Relaxed structures from a DFT study of As on Ge's site at the 90° Shockley partial in Ge (Fd-3m)

They can include metastable forms and reference structures, such as a clean host or a free molecule. Learned potentials proposed many of the starting structures, and made any amorphous part.

The defect in the dipole's cell (AsGe575, charge +1), relaxed in r2SCAN:
576
Lattice="19.6782 -19.7375 0.0104 21.9969 19.7375 -0.0297 0 0 16.0607" pbc="T T T"
Ge 20.506 -16.853 0.016
Ge 22.787 -16.016 0.014
Ge 15.738 -13.557 0.013
Ge 22.696 -13.558 0.01
Ge 18.057 -12.733 0.014
Ge 24.975 -12.692 0.006
Ge 11.009 -10.292 0.016
Ge 18.022 -10.266 0.01
Ge 24.947 -10.249 0.003
Ge 20.344 -9.448 0.007
Ge 20.373 -6.986 0.007
Ge 27.266 -6.991 -0.007
Ge 15.732 -6.157 0.002
Ge 22.698 -6.163 0.002
Ge 29.579 -6.195 0.014
Ge 8.612 -6.143 0.009
Ge 8.528 -3.667 -0.002
Ge 15.833 -3.688 0.002
Ge 22.8 -3.702 0.003
Ge 29.583 -3.743 0.019
Ge 3.83 -2.877 0.021
Ge 18.206 -2.878 0.001
Ge 25.132 -2.878 -0.008
Ge 18.521 -0.425 0.008
Ge 1.128 0.417 0.033
Ge 35.533 2.838 0.004
Ge 7.672 2.918 -0.005
Ge 21.151 2.871 0
Ge 14.357 3.02 0.015
Ge 30.613 3.588 0.046
Ge 23.498 3.703 -0.002
Ge 37.838 3.715 -0.003
Ge 16.66 3.765 0.002
Ge 30.652 6.093 0.013
Ge 16.72 6.201 0.005
Ge 23.608 6.164 -0.003
Ge 33 6.939 -0.011
Ge 19.026 7.006 -0.003
Ge 25.949 6.975 0
Ge 25.982 9.444 -0.003
Ge 12.158 9.455 -0.015
Ge 19.048 9.453 0.001
Ge 14.457 10.25 0.022
Ge 21.351 10.28 -0.008
Ge 28.315 10.259 0.009
Ge 21.317 12.737 -0.009
Ge 28.291 12.738 -0.004
Ge 16.724 13.497 -0.015
Ge 23.621 13.563 -0.011
Ge 23.524 16.023 -0.012
Ge 18.9 16.831 -0.013
Ge 3.494 -0.414 0.083
Ge 7.949 0.45 0.072
Ge 14.435 12.683 0.055
Ge 31.916 -3.033 0.158
Ge 13.925 0.642 0.274
As 32.491 -0.657 0.663
Ge 11.605 0.649 1.304
Ge 34.847 -0.641 1.735
Ge 11.042 3.002 1.84
Ge 12.198 -6.081 1.943
Ge 12.233 -3.576 1.875
Ge 28.803 -0.465 1.945
Ge 24.339 0.408 1.935
Ge 8.716 7.067 1.937
Ge 17.05 -16.848 2.025
Ge 19.345 -16.011 2.026
Ge 19.237 -13.554 2.019
Ge 26.124 -13.526 1.999
Ge 14.511 -12.789 2.02
Ge 21.539 -12.729 2.015
Ge 14.503 -10.292 2.011
Ge 21.503 -10.272 2.011
Ge 28.376 -10.249 1.981
Ge 16.843 -9.46 2.02
Ge 30.69 -9.498 2
Ge 9.839 -9.435 2.026
Ge 23.806 -9.439 2.012
Ge 30.68 -7.078 2.008
Ge 16.875 -6.98 2.022
Ge 23.831 -6.988 2.01
Ge 9.844 -6.925 2.012
Ge 19.22 -6.168 2.017
Ge 26.142 -6.172 2.003
Ge 5.034 -3.689 2.035
Ge 19.325 -3.701 2.02
Ge 26.226 -3.719 2.004
Ge 35.225 -3.039 2.006
Ge 21.675 -2.874 2.008
Ge 28.54 -2.922 2.048
Ge 7.355 -2.826 2.044
Ge 14.678 -2.815 1.987
Ge 21.966 -0.419 1.988
Ge 17.492 0.425 2.038
Ge 39.371 0.426 1.99
Ge 4.264 2.887 2.015
Ge 17.718 2.882 2.014
Ge 24.655 2.861 1.992
Ge 34.192 3.545 2.003
Ge 27.049 3.647 1.989
Ge 20.04 3.706 2.009
Ge 6.509 3.769 1.98
Ge 13.271 3.898 1.996
Ge 27.127 6.129 1.995
Ge 34.164 6.066 1.994
Ge 20.145 6.163 2.006
Ge 13.298 6.303 2.01
Ge 29.49 6.92 2.037
Ge 15.608 7.034 2.013
Ge 22.465 6.995 2.004
Ge 29.509 9.426 2.014
Ge 15.611 9.461 2.025
Ge 22.5 9.456 2.004
Ge 17.904 10.278 2.008
Ge 24.821 10.279 2.002
Ge 17.868 12.721 2.009
Ge 24.796 12.746 2
Ge 20.155 13.552 2
Ge 27.116 13.579 2.003
Ge 20.056 16.002 1.993
Ge 22.333 16.846 1.993
Ge 22.019 19.309 2.004
Ge 32.969 -6.289 2.098
Ge 15.177 -0.384 2.085
Ge 4.668 0.435 2.089
Ge 31.736 2.772 2.107
Ge 32.958 -3.861 2.18
Ge 7.083 -0.355 2.197
Ge 31.089 0.369 2.426
Ge 11.74 -0.356 3.608
Ge 11.13 -2.764 3.91
Ge 38.181 -0.441 3.935
Ge 27.675 0.382 3.933
Ge 35.761 0.37 3.858
Ge 9.886 3.854 3.861
Ge 9.872 6.277 3.921
Ge 20.515 -16.849 4.033
Ge 22.793 -16.008 4.032
Ge 15.73 -13.578 4.023
Ge 22.691 -13.558 4.024
Ge 18.051 -12.747 4.024
Ge 24.978 -12.728 4.017
Ge 11.007 -10.301 4.028
Ge 18.022 -10.28 4.022
Ge 24.938 -10.285 4.015
Ge 20.344 -9.459 4.019
Ge 27.23 -9.468 3.997
Ge 13.336 -9.426 4.01
Ge 20.376 -6.997 4.018
Ge 27.23 -7.041 4.009
Ge 13.351 -6.921 3.986
Ge 29.541 -6.314 4.014
Ge 22.696 -6.166 4.016
Ge 8.683 -6.055 4.031
Ge 15.714 -6.129 4.027
Ge 29.567 -3.91 4.029
Ge 22.799 -3.709 4.011
Ge 15.788 -3.647 4.034
Ge 8.67 -3.533 4.024
Ge 3.8 -2.888 4.032
Ge 18.183 -2.862 4.029
Ge 25.121 -2.884 4.007
Ge 3.475 -0.424 4.038
Ge 25.356 -0.428 3.977
Ge 1.149 0.426 4.013
Ge 20.874 0.417 4.032
Ge 28.164 2.814 4.033
Ge 35.492 2.838 3.99
Ge 14.293 2.909 3.981
Ge 21.164 2.872 4.013
Ge 7.62 3.017 4.014
Ge 16.605 3.712 4.017
Ge 23.513 3.7 4.001
Ge 37.817 3.691 3.993
Ge 16.698 6.166 4.019
Ge 23.621 6.167 4.005
Ge 33 6.926 4.013
Ge 19.008 6.983 4.012
Ge 25.966 6.98 4.001
Ge 12.159 7.071 4.013
Ge 19.037 9.434 4.011
Ge 12.152 9.49 4.021
Ge 26.002 9.46 4.003
Ge 14.464 10.245 4.039
Ge 21.34 10.269 4.011
Ge 28.341 10.293 4.013
Ge 21.307 12.726 4.009
Ge 28.339 12.791 4.005
Ge 16.719 13.522 4.024
Ge 23.609 13.552 4.005
Ge 23.504 16.009 4
Ge 18.906 16.847 3.998
Ge 36.339 -3.771 4.052
Ge 18.501 -0.409 4.085
Ge 14.034 0.447 4.063
Ge 30.612 3.563 4.149
Ge 30.648 6.075 4.075
Ge 14.449 12.667 4.076
Ge 31.795 -3.014 4.193
Ge 8.047 0.628 4.301
Ge 31.249 -0.663 4.731
Ge 10.358 0.64 5.342
Ge 28.92 -0.649 5.746
Ge 39.348 0.414 5.948
Ge 10.921 2.982 5.87
Ge 17.02 -16.86 6.036
Ge 19.324 -16.026 6.038
Ge 19.225 -13.566 6.036
Ge 26.122 -13.511 6.039
Ge 14.555 -12.737 6.03
Ge 21.53 -12.741 6.033
Ge 14.528 -10.259 6.015
Ge 21.492 -10.284 6.03
Ge 28.383 -10.26 6
Ge 23.795 -9.458 6.022
Ge 30.683 -9.465 6.037
Ge 9.838 -9.443 6.037
Ge 16.861 -9.444 6.026
Ge 16.891 -6.975 6.022
Ge 23.814 -7.01 6.024
Ge 30.678 -7.045 6.046
Ge 9.844 -6.937 6.034
Ge 19.233 -6.165 6.024
Ge 26.12 -6.206 6.017
Ge 12.192 -6.09 6.01
Ge 26.179 -3.77 6.018
Ge 5.016 -3.711 6.029
Ge 19.341 -3.704 6.022
Ge 12.22 -3.586 5.985
Ge 28.483 -3.026 6.008
Ge 21.689 -2.873 6.02
Ge 35.171 -2.921 6.034
Ge 7.317 -2.823 6.02
Ge 34.894 -0.455 5.969
Ge 21.989 -0.421 6.03
Ge 24.325 0.423 6.008
Ge 4.27 2.9 6.029
Ge 17.704 2.875 6.027
Ge 24.635 2.876 6.019
Ge 13.231 3.743 5.997
Ge 20.036 3.699 6.018
Ge 27.008 3.686 6.02
Ge 34.315 3.672 6.033
Ge 6.52 3.792 6.043
Ge 34.232 6.147 6.017
Ge 13.266 6.188 6.005
Ge 20.142 6.16 6.019
Ge 27.111 6.155 6.019
Ge 8.731 7.045 5.956
Ge 15.572 6.99 6.027
Ge 22.467 6.983 6.014
Ge 15.593 9.431 6.044
Ge 22.499 9.446 6.015
Ge 29.5 9.448 6.027
Ge 17.895 10.247 6.019
Ge 24.821 10.265 6.013
Ge 17.87 12.689 6.017
Ge 24.79 12.732 6.01
Ge 20.149 13.555 6.014
Ge 27.108 13.559 6.011
Ge 20.059 16.013 6.013
Ge 22.34 16.852 6.008
Ge 22.037 19.318 5.982
Ge 32.976 -6.271 6.09
Ge 32.957 -3.851 6.148
Ge 14.633 -2.813 6.067
Ge 6.802 -0.385 6.13
Ge 4.499 0.433 6.069
Ge 17.321 0.431 6.094
Ge 31.994 2.801 6.143
Ge 29.466 6.957 6.05
Ge 14.894 -0.345 6.202
Ge 32.619 0.392 6.44
Ge 10.227 -0.389 7.621
Ge 27.949 0.345 7.848
Ge 10.851 -2.802 7.916
Ge 36.044 0.387 7.936
Ge 9.889 3.841 7.911
Ge 20.505 -16.854 8.047
Ge 22.786 -16.017 8.045
Ge 15.738 -13.56 8.044
Ge 22.695 -13.559 8.04
Ge 18.056 -12.733 8.045
Ge 24.974 -12.694 8.037
Ge 11.009 -10.293 8.047
Ge 18.022 -10.266 8.04
Ge 24.946 -10.252 8.033
Ge 13.346 -9.452 8.025
Ge 20.344 -9.448 8.038
Ge 27.248 -9.436 8.008
Ge 13.378 -6.963 8.001
Ge 20.374 -6.986 8.038
Ge 27.266 -6.996 8.024
Ge 15.732 -6.157 8.032
Ge 22.698 -6.163 8.033
Ge 29.573 -6.196 8.047
Ge 8.612 -6.144 8.04
Ge 36.326 -3.799 8.013
Ge 8.528 -3.667 8.029
Ge 15.834 -3.688 8.032
Ge 22.802 -3.702 8.033
Ge 18.206 -2.877 8.031
Ge 25.135 -2.878 8.023
Ge 18.523 -0.425 8.037
Ge 25.522 -0.434 7.955
Ge 38.344 -0.436 7.991
Ge 20.858 0.419 8.016
Ge 28.209 2.812 7.985
Ge 35.529 2.824 8.038
Ge 7.672 2.918 8.026
Ge 21.152 2.871 8.029
Ge 14.357 3.021 8.046
Ge 23.5 3.702 8.027
Ge 37.83 3.712 8.029
Ge 16.659 3.767 8.032
Ge 30.652 6.089 8.044
Ge 16.72 6.204 8.035
Ge 23.61 6.163 8.027
Ge 9.864 6.262 7.965
Ge 32.999 6.939 8.021
Ge 12.163 7.035 8.008
Ge 19.025 7.007 8.027
Ge 25.951 6.973 8.029
Ge 25.983 9.443 8.027
Ge 12.158 9.455 8.016
Ge 19.047 9.454 8.03
Ge 21.351 10.281 8.022
Ge 28.317 10.256 8.038
Ge 21.316 12.738 8.021
Ge 28.291 12.736 8.025
Ge 16.721 13.504 8.015
Ge 23.62 13.564 8.019
Ge 23.523 16.024 8.018
Ge 18.896 16.835 8.017
Ge 29.608 -3.751 8.055
Ge 3.829 -2.877 8.051
Ge 3.492 -0.414 8.113
Ge 1.125 0.416 8.064
Ge 7.948 0.45 8.103
Ge 30.619 3.587 8.071
Ge 14.457 10.252 8.053
Ge 14.434 12.684 8.087
Ge 31.917 -2.987 8.183
Ge 13.925 0.643 8.304
Ge 32.481 -0.648 8.712
Ge 11.605 0.65 9.334
Ge 34.79 -0.634 9.755
Ge 12.233 -3.576 9.905
Ge 11.042 3.002 9.871
Ge 19.236 -13.555 10.049
Ge 26.123 -13.527 10.029
Ge 14.507 -12.791 10.05
Ge 21.538 -12.73 10.046
Ge 14.503 -10.294 10.041
Ge 21.502 -10.273 10.042
Ge 28.375 -10.251 10.011
Ge 30.689 -9.498 10.031
Ge 23.805 -9.439 10.042
Ge 30.681 -7.08 10.037
Ge 23.831 -6.988 10.04
Ge 9.844 -6.925 10.043
Ge 19.22 -6.169 10.047
Ge 26.141 -6.171 10.032
Ge 12.198 -6.081 9.973
Ge 19.326 -3.701 10.05
Ge 26.232 -3.718 10.033
Ge 35.221 -3.021 10.038
Ge 21.675 -2.874 10.037
Ge 14.678 -2.815 10.017
Ge 28.803 -0.452 9.988
Ge 21.967 -0.42 10.018
Ge 24.34 0.407 9.963
Ge 39.368 0.423 10.021
Ge 4.263 2.886 10.046
Ge 17.718 2.883 10.044
Ge 24.657 2.86 10.022
Ge 34.174 3.536 10.031
Ge 27.051 3.647 10.016
Ge 20.04 3.706 10.039
Ge 6.508 3.768 10.011
Ge 13.271 3.898 10.027
Ge 27.128 6.128 10.026
Ge 34.162 6.058 10.024
Ge 20.145 6.163 10.035
Ge 13.298 6.303 10.04
Ge 15.607 7.036 10.044
Ge 22.465 6.994 10.033
Ge 8.715 7.066 9.967
Ge 29.509 9.425 10.045
Ge 22.5 9.456 10.033
Ge 17.904 10.278 10.038
Ge 24.821 10.279 10.032
Ge 17.867 12.721 10.036
Ge 24.796 12.746 10.03
Ge 20.154 13.554 10.03
Ge 27.116 13.578 10.033
Ge 20.054 16.004 10.022
Ge 22.331 16.847 10.024
Ge 22.016 19.308 10.036
Ge 17.049 -16.851 10.055
Ge 19.342 -16.012 10.056
Ge 16.842 -9.461 10.05
Ge 9.839 -9.435 10.056
Ge 16.875 -6.981 10.052
Ge 32.968 -6.286 10.131
Ge 5.033 -3.69 10.065
Ge 28.544 -2.914 10.069
Ge 7.355 -2.827 10.074
Ge 15.178 -0.383 10.114
Ge 4.665 0.434 10.12
Ge 17.493 0.426 10.067
Ge 31.715 2.765 10.145
Ge 29.491 6.919 10.068
Ge 15.611 9.463 10.056
Ge 32.958 -3.864 10.185
Ge 7.081 -0.356 10.227
Ge 31.097 0.361 10.435
Ge 11.741 -0.356 11.638
Ge 11.13 -2.764 11.94
Ge 35.758 0.358 11.852
Ge 9.886 3.854 11.891
Ge 24.978 -12.729 12.047
Ge 24.937 -10.285 12.045
Ge 20.344 -9.459 12.05
Ge 27.23 -9.469 12.027
Ge 13.335 -9.426 12.04
Ge 20.375 -6.998 12.048
Ge 27.229 -7.042 12.037
Ge 13.351 -6.921 12.016
Ge 29.539 -6.314 12.04
Ge 22.695 -6.167 12.046
Ge 22.797 -3.71 12.041
Ge 25.118 -2.885 12.034
Ge 25.345 -0.429 12.012
Ge 38.173 -0.441 11.969
Ge 1.145 0.425 12.045
Ge 27.658 0.385 11.962
Ge 35.489 2.829 12.01
Ge 14.293 2.909 12.011
Ge 21.164 2.872 12.043
Ge 7.62 3.017 12.045
Ge 16.605 3.712 12.047
Ge 23.513 3.699 12.031
Ge 37.813 3.689 12.022
Ge 16.698 6.165 12.049
Ge 23.621 6.166 12.035
Ge 9.872 6.277 11.951
Ge 32.998 6.927 12.041
Ge 19.008 6.982 12.042
Ge 25.966 6.98 12.03
Ge 12.159 7.071 12.044
Ge 19.037 9.434 12.04
Ge 26.002 9.46 12.034
Ge 21.34 10.269 12.041
Ge 28.34 10.294 12.043
Ge 21.307 12.726 12.038
Ge 28.338 12.791 12.035
Ge 23.609 13.552 12.036
Ge 23.503 16.009 12.03
Ge 18.905 16.847 12.029
Ge 20.514 -16.85 12.063
Ge 22.792 -16.009 12.063
Ge 15.729 -13.58 12.052
Ge 22.691 -13.559 12.054
Ge 18.05 -12.748 12.054
Ge 11.007 -10.3 12.059
Ge 18.022 -10.282 12.052
Ge 8.682 -6.055 12.061
Ge 15.714 -6.129 12.057
Ge 29.564 -3.911 12.051
Ge 36.342 -3.779 12.065
Ge 15.788 -3.647 12.064
Ge 8.67 -3.533 12.054
Ge 3.799 -2.888 12.062
Ge 18.183 -2.862 12.058
Ge 3.473 -0.424 12.07
Ge 18.5 -0.409 12.115
Ge 14.035 0.447 12.093
Ge 20.874 0.417 12.061
Ge 28.159 2.814 12.064
Ge 30.646 6.08 12.113
Ge 12.152 9.489 12.05
Ge 14.464 10.245 12.073
Ge 14.449 12.668 12.105
Ge 16.721 13.518 12.054
Ge 31.792 -3.012 12.199
Ge 30.603 3.571 12.178
Ge 8.047 0.628 12.331
Ge 31.216 -0.668 12.733
Ge 10.358 0.64 13.372
Ge 28.905 -0.644 13.775
Ge 10.92 2.981 13.9
Ge 14.527 -10.26 14.045
Ge 28.384 -10.259 14.03
Ge 26.119 -6.207 14.045
Ge 12.192 -6.089 14.04
Ge 26.172 -3.771 14.047
Ge 12.22 -3.586 14.015
Ge 28.474 -3.022 14.024
Ge 34.918 -0.471 13.983
Ge 24.317 0.424 14.041
Ge 39.343 0.411 13.976
Ge 13.231 3.742 14.027
Ge 20.036 3.698 14.048
Ge 27.005 3.688 14.049
Ge 34.23 6.147 14.044
Ge 13.266 6.187 14.036
Ge 20.142 6.159 14.049
Ge 8.732 7.046 13.986
Ge 22.467 6.983 14.044
Ge 22.499 9.445 14.045
Ge 17.896 10.244 14.049
Ge 24.821 10.265 14.044
Ge 17.872 12.686 14.045
Ge 24.79 12.732 14.04
Ge 20.15 13.553 14.044
Ge 27.108 13.56 14.042
Ge 20.06 16.011 14.04
Ge 22.34 16.851 14.04
Ge 22.034 19.317 14.017
Ge 17.02 -16.861 14.064
Ge 19.323 -16.026 14.068
Ge 19.225 -13.566 14.066
Ge 26.123 -13.51 14.069
Ge 14.555 -12.739 14.059
Ge 21.53 -12.742 14.063
Ge 21.491 -10.285 14.061
Ge 23.795 -9.458 14.052
Ge 30.684 -9.464 14.067
Ge 9.837 -9.442 14.067
Ge 16.861 -9.446 14.056
Ge 16.89 -6.976 14.053
Ge 23.813 -7.011 14.054
Ge 30.677 -7.043 14.071
Ge 9.844 -6.936 14.065
Ge 32.975 -6.268 14.122
Ge 19.232 -6.166 14.054
Ge 5.016 -3.711 14.059
Ge 19.34 -3.705 14.053
Ge 21.687 -2.873 14.051
Ge 35.183 -2.935 14.056
Ge 7.317 -2.823 14.05
Ge 14.633 -2.813 14.097
Ge 21.983 -0.421 14.063
Ge 4.5 0.433 14.099
Ge 17.321 0.43 14.124
Ge 4.271 2.9 14.059
Ge 17.704 2.874 14.057
Ge 24.632 2.876 14.05
Ge 34.319 3.669 14.055
Ge 6.521 3.793 14.073
Ge 27.109 6.157 14.051
Ge 15.573 6.988 14.058
Ge 29.463 6.963 14.082
Ge 15.594 9.428 14.074
Ge 29.498 9.452 14.06
Ge 32.96 -3.839 14.155
Ge 6.802 -0.385 14.16
Ge 14.894 -0.345 14.232
Ge 31.988 2.814 14.18
Ge 32.636 0.387 14.4
Ge 10.228 -0.389 15.651
Ge 10.851 -2.802 15.947
Ge 27.941 0.346 15.875
Ge 36.039 0.402 15.948
Ge 9.889 3.841 15.941
Ge 27.251 -9.432 16.038
Ge 13.377 -6.963 16.031
Ge 36.332 -3.807 16.038
Ge 25.514 -0.434 15.986
Ge 38.343 -0.44 16.026
Ge 20.855 0.419 16.049
Ge 28.203 2.812 16.016
Ge 9.864 6.263 15.995
Ge 12.163 7.035 16.038
Ge 13.346 -9.452 16.055
